Relaxed structures: Pnma Pt2Ge3(100) on I41/a NbO2(100)

4 cells of Pt2Ge3(100) on 1 of NbO2(100), with [001] along [001]; the film is strained by −0.4% and −3.5% in the plane and +2.1% along its normal. The learned potential PET-MAD placed the film on the substrate, for up to three pairs of terminations. DFT then relaxed up to 6 Å on each side of the interface, with the rest of the substrate held and the rest of the film rigid, and the same atoms of each slab alone.

The interface (48 Ge, 64 Nb, 128 O and 32 Pt atoms), relaxed in r2SCAN+rVV10:
272
Lattice="5.9858 0 0 0 13.6852 0 0 0 57.6" pbc="T T F"
O 5.225 1.68 7.14
O 5.245 8.522 7.14
O 2.247 1.688 7.166
O 2.239 8.528 7.166
O 3.689 6.521 8.21
O 0.797 13.363 8.206
Nb 0.73 1.835 8.298
O 3.688 3.659 8.255
O 0.794 6.401 8.305
Nb 3.754 8.677 8.3
O 0.803 10.501 8.254
O 3.709 10.637 8.347
O 3.689 13.244 8.308
Nb 3.747 1.511 8.353
O 0.775 3.794 8.35
Nb 0.737 8.352 8.35
Nb 5.046 5.095 8.661
Nb 5.429 11.939 8.652
Nb 2.394 5.099 8.829
Nb 2.096 11.942 8.832
O 2.241 1.684 9.769
O 5.243 1.673 9.755
O 2.243 8.525 9.769
O 5.228 8.515 9.754
O 5.508 5.253 10.446
O 4.971 12.094 10.441
O 2.179 5.16 10.644
O 2.309 12 10.646
O 0.789 0.217 11.831
Nb 2.046 1.789 11.805
O 3.749 3.117 11.792
O 3.696 7.058 11.834
Nb 2.44 8.63 11.803
O 0.732 9.96 11.79
O 3.704 0.452 11.861
O 0.727 3.298 11.858
Nb 3.945 5.079 11.856
O 0.78 7.298 11.865
O 3.75 10.142 11.857
Nb 0.543 11.921 11.856
Nb 5.366 1.757 12.027
Nb 5.105 8.603 12.028
Nb 0.636 5.369 12.057
Nb 3.858 12.209 12.052
O 2.236 5.128 13.291
O 2.253 11.971 13.291
O 5.288 5.133 13.447
O 5.187 11.976 13.447
O 2.295 1.71 13.797
O 2.194 8.552 13.797
O 5.229 1.714 13.953
O 5.246 8.557 13.953
Nb 2.424 5.131 15.201
Nb 2.066 11.974 15.201
Nb 3.587 1.562 15.327
Nb 0.927 1.842 15.332
O 3.792 3.596 15.334
O 0.74 3.753 15.329
O 0.733 6.486 15.326
O 3.807 6.674 15.338
Nb 0.902 8.405 15.327
Nb 3.562 8.685 15.332
O 0.698 10.439 15.334
O 3.749 10.595 15.329
O 3.756 13.328 15.326
O 0.683 13.516 15.338
Nb 5.084 5.126 15.481
Nb 5.391 11.969 15.481
O 5.222 1.717 16.686
O 5.253 8.56 16.686
O 2.31 1.705 16.875
O 2.179 8.548 16.875
O 2.179 5.137 17.212
O 2.31 11.98 17.212
O 5.253 5.126 17.4
O 5.222 11.968 17.4
Nb 5.391 1.716 18.605
Nb 5.084 8.559 18.605
O 0.683 0.169 18.749
O 3.807 7.011 18.749
O 3.756 0.357 18.76
O 3.749 3.09 18.758
O 0.698 3.247 18.753
Nb 3.562 5.001 18.755
Nb 0.902 5.28 18.76
O 0.733 7.2 18.76
O 0.74 9.933 18.758
O 3.792 10.089 18.753
Nb 0.927 11.843 18.755
Nb 3.587 12.123 18.76
Nb 2.066 1.711 18.885
Nb 2.424 8.554 18.885
O 5.246 5.128 20.133
O 5.229 11.971 20.133
O 2.194 5.133 20.29
O 2.295 11.976 20.29
O 5.187 1.71 20.639
O 5.288 8.552 20.639
O 2.253 1.714 20.796
O 2.236 8.557 20.796
Nb 5.059 5.131 22.044
Nb 5.416 11.974 22.044
Nb 3.895 1.562 22.17
Nb 0.569 1.842 22.175
O 3.69 3.596 22.176
O 0.756 3.753 22.172
O 0.763 6.486 22.169
O 3.676 6.674 22.181
Nb 0.595 8.405 22.17
Nb 3.92 8.685 22.175
O 0.799 10.439 22.176
O 3.733 10.595 22.172
O 3.726 13.328 22.169
O 0.814 13.516 22.181
Nb 2.398 5.126 22.324
Nb 2.091 11.969 22.324
O 2.26 1.717 23.529
O 2.229 8.56 23.529
O 5.172 1.705 23.717
O 5.303 8.548 23.717
O 5.303 5.137 24.055
O 5.172 11.98 24.055
O 2.229 5.126 24.243
O 2.26 11.968 24.243
Nb 2.091 1.716 25.448
Nb 2.398 8.559 25.448
O 0.814 0.169 25.591
O 3.726 0.357 25.603
O 3.733 3.09 25.6
O 0.799 3.247 25.596
Nb 3.92 5.001 25.597
Nb 0.595 5.28 25.602
O 3.676 7.011 25.591
O 0.763 7.2 25.603
O 0.756 9.933 25.6
O 3.69 10.089 25.596
Nb 0.569 11.843 25.597
Nb 3.895 12.123 25.602
Nb 5.416 1.711 25.728
Nb 5.059 8.554 25.728
O 2.236 5.128 26.976
O 2.253 11.971 26.976
O 5.288 5.133 27.133
O 5.187 11.976 27.133
O 2.295 1.71 27.482
O 2.194 8.552 27.482
O 5.229 1.714 27.639
O 5.246 8.557 27.639
Nb 2.415 5.144 28.899
Nb 2.074 11.983 28.899
Nb 3.586 1.566 29.02
Nb 0.929 1.85 29.002
O 3.774 3.601 29.039
O 0.743 3.762 29.024
O 0.72 6.496 28.997
O 3.817 6.678 29.008
Nb 0.906 8.41 29.017
Nb 3.563 8.69 28.995
O 0.711 10.44 29.041
O 3.749 10.601 29.022
O 3.765 13.336 29.002
O 0.677 13.52 29.012
Nb 5.078 5.131 29.165
Nb 5.397 11.974 29.166
O 5.247 1.778 30.351
O 5.229 8.614 30.352
O 2.261 1.612 30.568
O 2.238 8.445 30.563
O 2.174 5.206 30.907
O 2.313 12.026 30.908
O 5.29 5.17 31.086
O 5.18 12.005 31.084
Nb 5.379 1.774 32.26
Nb 5.113 8.618 32.255
O 0.645 0.219 32.429
O 3.698 3.114 32.437
O 0.727 3.312 32.417
Nb 3.591 5.072 32.434
O 3.846 7.074 32.444
O 0.802 9.947 32.43
O 3.773 10.146 32.422
Nb 0.895 11.925 32.435
Nb 0.909 5.339 32.469
Nb 2.448 8.608 32.541
Nb 3.574 12.178 32.467
O 3.79 0.433 32.555
Nb 2.046 1.76 32.559
O 0.715 7.285 32.571
O 5.216 5.284 33.764
O 5.244 12.098 33.764
O 2.253 4.95 33.975
O 2.228 11.789 33.978
Ge 5.297 2.357 34.999
Ge 5.201 9.201 35.002
Ge 2.285 1.069 35.358
Ge 2.308 7.922 35.362
Ge 5.154 5.746 35.518
Ge 5.162 12.588 35.509
Ge 2.111 4.346 35.795
Ge 2.103 11.19 35.797
Pt 4.346 3.863 36.742
Pt 4.406 0.912 36.751
Pt 4.423 7.751 36.797
Pt 4.337 10.723 36.758
Pt 1.063 6.283 36.913
Pt 1.05 13.124 36.924
Pt 0.871 2.468 36.99
Pt 0.871 9.31 36.959
Ge 3.199 5.913 37.993
Ge 3.192 12.768 37.995
Ge 2.948 2.438 38.299
Ge 2.936 9.278 38.303
Ge 0.3 4.368 38.622
Ge 0.294 11.194 38.623
Ge 0.258 0.854 38.814
Ge 0.264 7.699 38.808
Pt 3.966 4.299 39.707
Pt 3.962 11.142 39.705
Pt 3.958 0.729 39.753
Pt 3.959 7.57 39.755
Ge 1.734 0.811 40.783
Ge 1.734 4.232 40.783
Ge 1.734 7.654 40.783
Ge 1.734 11.075 40.783
Ge 4.728 2.521 41.35
Ge 4.728 5.942 41.35
Ge 4.728 9.364 41.35
Ge 4.728 12.785 41.35
Pt 0.969 2.506 42.407
Pt 0.969 5.927 42.407
Pt 0.969 9.349 42.407
Pt 0.969 12.77 42.407
Ge 3.287 2.483 43.386
Ge 3.287 5.904 43.386
Ge 3.287 9.326 43.386
Ge 3.287 12.747 43.386
Ge 0.111 0.785 44.061
Ge 0.111 4.207 44.061
Ge 0.111 7.628 44.061
Ge 0.111 11.05 44.061
Pt 3.878 0.783 45.139
Pt 3.878 4.204 45.139
Pt 3.878 7.625 45.139
Pt 3.878 11.047 45.139
Pt 1.543 2.503 45.351
Pt 1.543 5.924 45.351
Pt 1.543 9.345 45.351
Pt 1.543 12.767 45.351
Ge 5.301 2.495 46.423
Ge 5.301 5.917 46.423
Ge 5.301 9.338 46.423
Ge 5.301 12.759 46.423
Ge 2.149 0.792 47.094
Ge 2.149 4.214 47.094
Ge 2.149 7.635 47.094
Ge 2.149 11.056 47.094
Pt 4.449 0.788 48.092
Pt 4.449 4.21 48.092
Pt 4.449 7.631 48.092
Pt 4.449 11.052 48.092
Ge 0.699 0.782 49.11
Ge 0.699 4.204 49.11
Ge 0.699 7.625 49.11
Ge 0.699 11.046 49.11
Ge 3.865 2.498 49.857
Ge 3.865 5.919 49.857
Ge 3.865 9.34 49.857
Ge 3.865 12.762 49.857
Pt 1.557 2.493 50.496
Pt 1.557 5.914 50.496
Pt 1.557 9.336 50.496
Pt 1.557 12.757 50.496

The strained slab of Pnma Pt2Ge3(100) alone (48 Ge and 32 Pt atoms), relaxed in r2SCAN+rVV10:
80
Lattice="5.9858 0 0 0 13.6852 0 0 0 28.8" pbc="T T F"
Ge 5.152 2.538 6.645
Ge 5.152 5.96 6.645
Ge 5.152 9.381 6.645
Ge 5.152 12.802 6.645
Ge 2.279 0.828 7.386
Ge 2.279 4.249 7.386
Ge 2.279 7.67 7.386
Ge 2.279 11.092 7.386
Pt 4.603 0.828 8.456
Pt 4.603 4.249 8.456
Pt 4.603 7.67 8.456
Pt 4.603 11.092 8.456
Pt 0.901 2.538 8.623
Pt 0.901 5.96 8.623
Pt 0.901 9.381 8.623
Pt 0.901 12.802 8.623
Ge 3.135 2.538 9.694
Ge 3.135 5.96 9.694
Ge 3.135 9.381 9.694
Ge 3.135 12.802 9.694
Ge 0.285 0.828 10.394
Ge 0.285 4.249 10.394
Ge 0.285 7.671 10.394
Ge 0.285 11.092 10.394
Pt 3.97 0.829 11.395
Pt 3.97 4.25 11.395
Pt 3.97 7.671 11.395
Pt 3.97 11.093 11.395
Ge 1.756 0.833 12.424
Ge 1.756 4.254 12.424
Ge 1.756 7.675 12.424
Ge 1.756 11.097 12.424
Ge 4.751 2.543 12.99
Ge 4.751 5.964 12.99
Ge 4.751 9.385 12.99
Ge 4.751 12.807 12.99
Pt 0.992 2.527 14.047
Pt 0.992 5.949 14.047
Pt 0.992 9.37 14.047
Pt 0.992 12.791 14.047
Ge 3.31 2.505 15.027
Ge 3.31 5.926 15.027
Ge 3.31 9.347 15.027
Ge 3.31 12.768 15.027
Ge 0.134 0.807 15.701
Ge 0.134 4.228 15.701
Ge 0.134 7.65 15.701
Ge 0.134 11.071 15.701
Pt 3.901 0.804 16.779
Pt 3.901 4.226 16.779
Pt 3.901 7.647 16.779
Pt 3.901 11.068 16.779
Pt 1.566 2.524 16.992
Pt 1.566 5.945 16.992
Pt 1.566 9.367 16.992
Pt 1.566 12.788 16.992
Ge 5.324 2.517 18.063
Ge 5.324 5.938 18.063
Ge 5.324 9.359 18.063
Ge 5.324 12.781 18.063
Ge 2.171 0.814 18.735
Ge 2.171 4.235 18.735
Ge 2.171 7.656 18.735
Ge 2.171 11.078 18.735
Pt 4.472 0.81 19.732
Pt 4.472 4.231 19.732
Pt 4.472 7.652 19.732
Pt 4.472 11.074 19.732
Ge 0.722 0.804 20.75
Ge 0.722 4.225 20.75
Ge 0.722 7.646 20.75
Ge 0.722 11.068 20.75
Ge 3.888 2.519 21.497
Ge 3.888 5.94 21.497
Ge 3.888 9.362 21.497
Ge 3.888 12.783 21.497
Pt 1.58 2.514 22.136
Pt 1.58 5.936 22.136
Pt 1.58 9.357 22.136
Pt 1.58 12.778 22.136

The interface (48 Ge, 64 Nb, 128 O and 32 Pt atoms), relaxed in r2SCAN+rVV10:
272
Lattice="5.9858 0 0 0 13.6852 0 0 0 57.6" pbc="T T F"
O 2.233 5.157 7.188
O 5.246 5.159 7.153
O 2.253 11.996 7.188
O 5.226 12.002 7.152
O 0.7 0.311 8.212
O 0.696 3.177 8.242
O 3.791 7.154 8.213
O 3.791 10.02 8.244
O 3.783 0.438 8.309
O 3.759 3.042 8.342
Nb 3.761 5 8.312
O 0.705 7.281 8.31
O 0.723 9.885 8.344
Nb 0.722 11.843 8.31
Nb 0.733 5.329 8.371
Nb 3.751 12.172 8.372
Nb 2.052 1.737 8.65
Nb 2.44 8.581 8.645
Nb 5.388 1.738 8.822
Nb 5.089 8.579 8.828
O 5.229 5.137 9.772
O 2.248 5.172 9.787
O 2.238 12.019 9.787
O 5.244 11.978 9.772
O 2.506 1.6 10.445
O 1.983 8.455 10.442
O 5.174 1.679 10.632
O 5.3 8.516 10.637
O 0.76 3.716 11.819
Nb 2.452 5.073 11.833
O 3.723 10.561 11.817
Nb 2.036 11.924 11.833
Nb 0.946 1.758 11.86
O 3.784 3.545 11.862
O 0.725 6.392 11.87
O 3.836 6.625 11.871
Nb 3.54 8.605 11.858
O 0.708 10.391 11.863
O 3.765 13.233 11.871
O 0.636 13.468 11.872
Nb 3.626 1.474 12.047
Nb 5.11 5.058 12.044
Nb 0.864 8.317 12.045
Nb 5.362 11.897 12.045
O 5.222 1.717 13.273
O 5.253 8.56 13.273
O 2.31 1.705 13.461
O 2.179 8.548 13.461
O 2.179 5.137 13.799
O 2.31 11.98 13.799
O 5.253 5.126 13.987
O 5.222 11.968 13.987
Nb 5.391 1.716 15.192
Nb 5.084 8.559 15.192
O 0.683 0.169 15.335
O 3.756 0.357 15.347
O 3.749 3.09 15.344
O 0.698 3.247 15.34
Nb 3.562 5.001 15.341
Nb 0.902 5.28 15.346
O 3.807 7.011 15.335
O 0.733 7.2 15.347
O 0.74 9.933 15.344
O 3.792 10.089 15.34
Nb 0.927 11.843 15.341
Nb 3.587 12.123 15.346
Nb 2.066 1.711 15.472
Nb 2.424 8.554 15.472
O 5.246 5.128 16.72
O 5.229 11.971 16.72
O 2.194 5.133 16.877
O 2.295 11.976 16.877
O 5.187 1.71 17.226
O 5.288 8.552 17.226
O 2.253 1.714 17.383
O 2.236 8.557 17.383
Nb 5.059 5.131 18.631
Nb 5.416 11.974 18.631
Nb 3.895 1.562 18.756
Nb 0.569 1.842 18.761
O 3.69 3.596 18.763
O 0.756 3.753 18.758
O 0.763 6.486 18.756
O 3.676 6.674 18.767
Nb 0.595 8.405 18.756
Nb 3.92 8.685 18.761
O 0.799 10.439 18.763
O 3.733 10.595 18.758
O 3.726 13.328 18.756
O 0.814 13.516 18.767
Nb 2.398 5.126 18.91
Nb 2.091 11.969 18.91
O 2.26 1.717 20.116
O 2.229 8.56 20.116
O 5.172 1.705 20.304
O 5.303 8.548 20.304
O 5.303 5.137 20.642
O 5.172 11.98 20.642
O 2.229 5.126 20.829
O 2.26 11.968 20.829
Nb 2.091 1.716 22.035
Nb 2.398 8.559 22.035
O 0.814 0.169 22.178
O 3.726 0.357 22.19
O 3.733 3.09 22.187
O 0.799 3.247 22.182
Nb 3.92 5.001 22.184
Nb 0.595 5.28 22.189
O 3.676 7.011 22.178
O 0.763 7.2 22.19
O 0.756 9.933 22.187
O 3.69 10.089 22.182
Nb 0.569 11.843 22.184
Nb 3.895 12.123 22.189
Nb 5.416 1.711 22.315
Nb 5.059 8.554 22.315
O 2.236 5.128 23.563
O 2.253 11.971 23.563
O 5.288 5.133 23.719
O 5.187 11.976 23.719
O 2.295 1.71 24.069
O 2.194 8.552 24.069
O 5.229 1.714 24.225
O 5.246 8.557 24.225
Nb 2.424 5.131 25.473
Nb 2.066 11.974 25.473
Nb 3.587 1.562 25.599
Nb 0.927 1.842 25.604
O 3.792 3.596 25.606
O 0.74 3.753 25.601
O 0.733 6.486 25.598
O 3.807 6.674 25.61
Nb 0.902 8.405 25.599
Nb 3.562 8.685 25.604
O 0.698 10.439 25.606
O 3.749 10.595 25.601
O 3.756 13.328 25.598
O 0.683 13.516 25.61
Nb 5.084 5.126 25.753
Nb 5.391 11.969 25.753
O 5.222 1.717 26.958
O 5.253 8.56 26.958
O 2.31 1.705 27.146
O 2.179 8.548 27.146
O 2.179 5.137 27.484
O 2.31 11.98 27.484
O 5.253 5.126 27.672
O 5.222 11.968 27.672
Nb 5.411 1.718 28.878
Nb 5.074 8.56 28.892
O 0.709 0.175 28.989
O 3.767 0.352 29.03
O 3.77 3.086 29.029
O 0.712 3.256 29.039
Nb 3.557 5 29.025
Nb 0.922 5.285 29.046
O 3.8 7.009 29.002
O 0.73 7.19 29.009
O 0.742 9.931 29.018
O 3.781 10.099 29.044
Nb 0.921 11.842 29.025
Nb 2.081 1.716 29.135
Nb 2.421 8.552 29.136
Nb 3.567 12.124 29.052
O 5.233 5.15 30.382
O 5.241 12.007 30.391
O 2.267 5.144 30.589
O 2.198 11.973 30.588
O 5.249 1.686 30.895
O 5.345 8.551 30.898
O 2.333 1.714 31.06
O 2.167 8.506 31.066
O 3.789 10.455 32.212
Nb 5.375 5.162 32.25
Nb 5.114 11.976 32.286
Nb 0.709 1.584 32.403
Nb 3.977 1.863 32.417
O 3.787 3.795 32.396
Nb 3.87 8.436 32.384
Nb 0.611 8.701 32.44
O 3.765 13.506 32.432
O 3.744 6.479 32.457
O 0.711 13.329 32.511
O 0.648 3.631 32.559
O 0.679 6.685 32.598
O 0.698 10.669 32.61
Nb 2.061 5.142 32.692
Nb 2.433 11.995 32.665
O 2.307 1.904 33.688
O 2.308 8.775 33.694
O 5.295 1.608 33.935
O 5.188 8.51 33.933
Ge 2.525 10.333 34.84
Ge 2.42 3.458 34.85
Ge 2.091 6.413 35.155
Ge 2.091 13.244 35.152
Ge 5.192 4.838 35.416
Ge 5.167 11.677 35.407
Ge 5.18 1.345 35.783
Ge 5.169 8.195 35.786
Pt 1.425 1.326 36.798
Pt 1.412 8.164 36.807
Pt 1.394 11.418 36.819
Pt 3.827 3.106 36.857
Pt 1.396 4.605 36.857
Pt 3.816 6.406 36.924
Pt 3.827 9.945 36.898
Pt 3.818 13.241 36.929
Ge 0.064 6.395 37.974
Ge 0.079 13.231 37.959
Ge 5.952 3.003 38.106
Ge 5.954 9.84 38.117
Ge 3.212 1.334 38.663
Ge 3.187 4.748 38.723
Ge 3.205 8.174 38.673
Ge 3.177 11.598 38.731
Pt 0.881 1.275 39.722
Pt 0.879 8.116 39.728
Pt 0.873 11.592 39.744
Pt 0.875 4.745 39.752
Ge 4.633 1.304 40.767
Ge 4.633 4.726 40.767
Ge 4.633 8.147 40.767
Ge 4.633 11.568 40.767
Ge 1.642 3.014 41.333
Ge 1.642 6.436 41.333
Ge 1.642 9.857 41.333
Ge 1.642 13.278 41.333
Pt 3.868 2.999 42.39
Pt 3.868 6.421 42.39
Pt 3.868 9.842 42.39
Pt 3.868 13.263 42.39
Ge 0.201 2.976 43.37
Ge 0.201 6.397 43.37
Ge 0.201 9.819 43.37
Ge 0.201 13.24 43.37
Ge 3.01 1.279 44.044
Ge 3.01 4.7 44.044
Ge 3.01 8.121 44.044
Ge 3.01 11.543 44.044
Pt 0.792 1.276 45.122
Pt 0.792 4.697 45.122
Pt 0.792 8.119 45.122
Pt 0.792 11.54 45.122
Pt 4.443 2.996 45.334
Pt 4.443 6.417 45.334
Pt 4.443 9.839 45.334
Pt 4.443 13.26 45.334
Ge 2.215 2.988 46.406
Ge 2.215 6.41 46.406
Ge 2.215 9.831 46.406
Ge 2.215 13.252 46.406
Ge 5.048 1.286 47.078
Ge 5.048 4.707 47.078
Ge 5.048 8.128 47.078
Ge 5.048 11.55 47.078
Pt 1.363 1.281 48.075
Pt 1.363 4.703 48.075
Pt 1.363 8.124 48.075
Pt 1.363 11.545 48.075
Ge 3.598 1.275 49.093
Ge 3.598 4.697 49.093
Ge 3.598 8.118 49.093
Ge 3.598 11.539 49.093
Ge 0.779 2.991 49.84
Ge 0.779 6.412 49.84
Ge 0.779 9.834 49.84
Ge 0.779 13.255 49.84
Pt 4.457 2.986 50.479
Pt 4.457 6.407 50.479
Pt 4.457 9.829 50.479
Pt 4.457 13.25 50.479

The interface (48 Ge, 64 Nb, 128 O and 32 Pt atoms), relaxed in r2SCAN+rVV10:
272
Lattice="5.9858 0 0 0 13.6852 0 0 0 57.6" pbc="T T F"
O 2.233 5.157 7.088
O 5.246 5.159 7.053
O 2.253 11.996 7.088
O 5.226 12.002 7.052
O 0.7 0.311 8.112
O 0.696 3.177 8.142
O 3.791 7.154 8.113
O 3.791 10.02 8.144
O 3.783 0.438 8.209
O 3.759 3.042 8.242
Nb 3.761 5 8.212
O 0.705 7.281 8.21
O 0.723 9.885 8.244
Nb 0.722 11.843 8.21
Nb 0.733 5.329 8.271
Nb 3.751 12.172 8.272
Nb 2.052 1.737 8.55
Nb 2.44 8.581 8.545
Nb 5.388 1.738 8.722
Nb 5.089 8.579 8.728
O 5.229 5.137 9.672
O 2.248 5.172 9.687
O 2.238 12.019 9.687
O 5.244 11.978 9.672
O 2.506 1.6 10.345
O 1.983 8.455 10.342
O 5.174 1.679 10.532
O 5.3 8.516 10.537
O 0.76 3.716 11.719
Nb 2.452 5.073 11.733
O 3.723 10.561 11.717
Nb 2.036 11.924 11.733
Nb 0.946 1.758 11.76
O 3.784 3.545 11.762
O 0.725 6.392 11.77
O 3.836 6.625 11.771
Nb 3.54 8.605 11.758
O 0.708 10.391 11.763
O 3.765 13.233 11.771
O 0.636 13.468 11.772
Nb 3.626 1.474 11.947
Nb 5.11 5.058 11.944
Nb 0.864 8.317 11.945
Nb 5.362 11.897 11.945
O 5.222 1.717 13.173
O 5.253 8.56 13.173
O 2.31 1.705 13.361
O 2.179 8.548 13.361
O 2.179 5.137 13.699
O 2.31 11.98 13.699
O 5.253 5.126 13.887
O 5.222 11.968 13.887
Nb 5.391 1.716 15.092
Nb 5.084 8.559 15.092
O 0.683 0.169 15.235
O 3.756 0.357 15.247
O 3.749 3.09 15.244
O 0.698 3.247 15.24
Nb 3.562 5.001 15.241
Nb 0.902 5.28 15.246
O 3.807 7.011 15.235
O 0.733 7.2 15.247
O 0.74 9.933 15.244
O 3.792 10.089 15.24
Nb 0.927 11.843 15.241
Nb 3.587 12.123 15.246
Nb 2.066 1.711 15.372
Nb 2.424 8.554 15.372
O 5.246 5.128 16.62
O 5.229 11.971 16.62
O 2.194 5.133 16.777
O 2.295 11.976 16.777
O 5.187 1.71 17.126
O 5.288 8.552 17.126
O 2.253 1.714 17.283
O 2.236 8.557 17.283
Nb 5.059 5.131 18.531
Nb 5.416 11.974 18.531
Nb 3.895 1.562 18.656
Nb 0.569 1.842 18.661
O 3.69 3.596 18.663
O 0.756 3.753 18.658
O 0.763 6.486 18.656
O 3.676 6.674 18.667
Nb 0.595 8.405 18.656
Nb 3.92 8.685 18.661
O 0.799 10.439 18.663
O 3.733 10.595 18.658
O 3.726 13.328 18.656
O 0.814 13.516 18.667
Nb 2.398 5.126 18.81
Nb 2.091 11.969 18.81
O 2.26 1.717 20.016
O 2.229 8.56 20.016
O 5.172 1.705 20.204
O 5.303 8.548 20.204
O 5.303 5.137 20.541
O 5.172 11.98 20.541
O 2.229 5.126 20.73
O 2.26 11.968 20.73
Nb 2.091 1.716 21.935
Nb 2.398 8.559 21.935
O 0.814 0.169 22.078
O 3.726 0.357 22.09
O 3.733 3.09 22.087
O 0.799 3.247 22.082
Nb 3.92 5.001 22.084
Nb 0.595 5.28 22.089
O 3.676 7.011 22.078
O 0.763 7.2 22.09
O 0.756 9.933 22.087
O 3.69 10.089 22.082
Nb 0.569 11.843 22.084
Nb 3.895 12.123 22.089
Nb 5.416 1.711 22.215
Nb 5.059 8.554 22.215
O 2.236 5.128 23.462
O 2.253 11.971 23.462
O 5.288 5.133 23.619
O 5.187 11.976 23.619
O 2.295 1.71 23.969
O 2.194 8.552 23.969
O 5.229 1.714 24.125
O 5.246 8.557 24.125
Nb 2.424 5.131 25.373
Nb 2.066 11.974 25.373
Nb 3.587 1.562 25.499
Nb 0.927 1.842 25.504
O 3.792 3.596 25.506
O 0.74 3.753 25.501
O 0.733 6.486 25.498
O 3.807 6.674 25.51
Nb 0.902 8.405 25.499
Nb 3.562 8.685 25.504
O 0.698 10.439 25.506
O 3.749 10.595 25.501
O 3.756 13.328 25.498
O 0.683 13.516 25.51
Nb 5.084 5.126 25.653
Nb 5.391 11.969 25.653
O 5.222 1.717 26.858
O 5.253 8.56 26.858
O 2.31 1.705 27.046
O 2.179 8.548 27.046
O 2.179 5.137 27.384
O 2.31 11.98 27.384
O 5.253 5.126 27.572
O 5.222 11.968 27.572
Nb 5.371 1.712 28.829
Nb 5.12 8.559 28.771
O 0.683 0.156 28.895
O 3.748 0.34 28.928
O 3.749 3.095 28.927
Nb 3.56 5.003 28.911
O 3.825 7.027 28.907
Nb 0.939 11.858 28.925
Nb 3.583 12.119 28.947
Nb 2.046 1.722 29.005
O 0.659 3.284 28.954
Nb 0.919 5.256 28.951
O 0.724 7.211 28.995
Nb 2.441 8.556 28.989
O 0.746 9.906 28.969
O 3.814 10.08 28.967
O 5.182 5.158 30.319
O 5.286 11.973 30.319
O 2.266 5.167 30.479
O 2.252 11.985 30.474
O 2.372 1.691 30.944
O 5.067 1.668 30.915
O 5.104 8.547 30.925
O 2.277 8.5 30.953
Nb 0.693 1.867 32.059
Nb 5.14 5.138 32.177
Nb 0.596 8.406 32.187
O 0.796 10.439 32.214
Nb 5.422 11.97 32.188
O 0.783 13.503 32.245
O 0.801 3.793 32.293
O 3.815 3.609 32.404
O 0.802 6.473 32.382
O 3.792 10.656 32.446
Nb 3.762 1.553 32.518
Nb 2.489 5.135 32.53
O 3.824 6.659 32.492
Nb 3.66 8.717 32.491
O 3.797 13.263 32.51
Nb 2.081 11.973 32.572
O 2.122 1.732 33.482
O 5.335 1.701 33.53
O 2.088 8.606 33.514
O 5.252 8.61 33.543
Pt 2.018 4.592 35.128
Pt 1.863 11.474 35.156
Pt 2.119 0.701 35.325
Pt 2.152 7.505 35.351
Ge 5.599 4.394 35.649
Ge 5.496 11.2 35.656
Ge 5.956 0.844 36.37
Ge 5.957 7.665 36.363
Ge 2.816 2.699 36.527
Ge 2.773 9.555 36.508
Ge 2.94 12.843 36.842
Ge 2.961 5.956 36.863
Pt 5.089 2.797 37.603
Pt 5.057 9.621 37.604
Pt 5.194 5.742 37.738
Pt 5.177 12.596 37.719
Ge 1.461 2.582 38.667
Ge 1.444 9.417 38.664
Ge 1.469 5.918 38.791
Ge 1.463 12.751 38.785
Ge 4.335 0.874 39.231
Ge 4.334 7.709 39.233
Ge 4.287 4.222 39.497
Ge 4.285 11.067 39.489
Pt 2.086 0.866 40.415
Pt 2.088 7.712 40.419
Pt 2.057 4.206 40.503
Pt 2.055 11.049 40.498
Pt 5.731 2.533 40.677
Pt 5.731 5.955 40.677
Pt 5.731 9.376 40.677
Pt 5.731 12.797 40.677
Ge 3.513 2.535 41.756
Ge 3.513 5.956 41.756
Ge 3.513 9.378 41.756
Ge 3.513 12.799 41.756
Ge 0.337 0.811 42.426
Ge 0.337 4.232 42.426
Ge 0.337 7.654 42.426
Ge 0.337 11.075 42.426
Pt 2.654 0.832 43.41
Pt 2.654 4.253 43.41
Pt 2.654 7.675 43.41
Pt 2.654 11.096 43.41
Ge 4.883 0.846 44.46
Ge 4.883 4.267 44.46
Ge 4.883 7.688 44.46
Ge 4.883 11.11 44.46
Ge 1.891 2.554 45.036
Ge 1.891 5.976 45.036
Ge 1.891 9.397 45.036
Ge 1.891 12.818 45.036
Pt 5.643 2.553 46.068
Pt 5.643 5.974 46.068
Pt 5.643 9.396 46.068
Pt 5.643 12.817 46.068
Ge 3.321 2.551 47.08
Ge 3.321 5.972 47.08
Ge 3.321 9.393 47.08
Ge 3.321 12.815 47.08
Ge 0.522 0.843 47.77
Ge 0.522 4.264 47.77
Ge 0.522 7.686 47.77
Ge 0.522 11.107 47.77
Pt 2.731 0.842 48.849
Pt 2.731 4.263 48.849
Pt 2.731 7.684 48.849
Pt 2.731 11.106 48.849
Pt 5.052 2.551 48.978
Pt 5.052 5.972 48.978
Pt 5.052 9.393 48.978
Pt 5.052 12.815 48.978
Ge 1.35 2.557 50.136
Ge 1.35 5.978 50.136
Ge 1.35 9.399 50.136
Ge 1.35 12.82 50.136
Ge 4.429 0.843 50.792
Ge 4.429 4.265 50.792
Ge 4.429 7.686 50.792
Ge 4.429 11.107 50.792
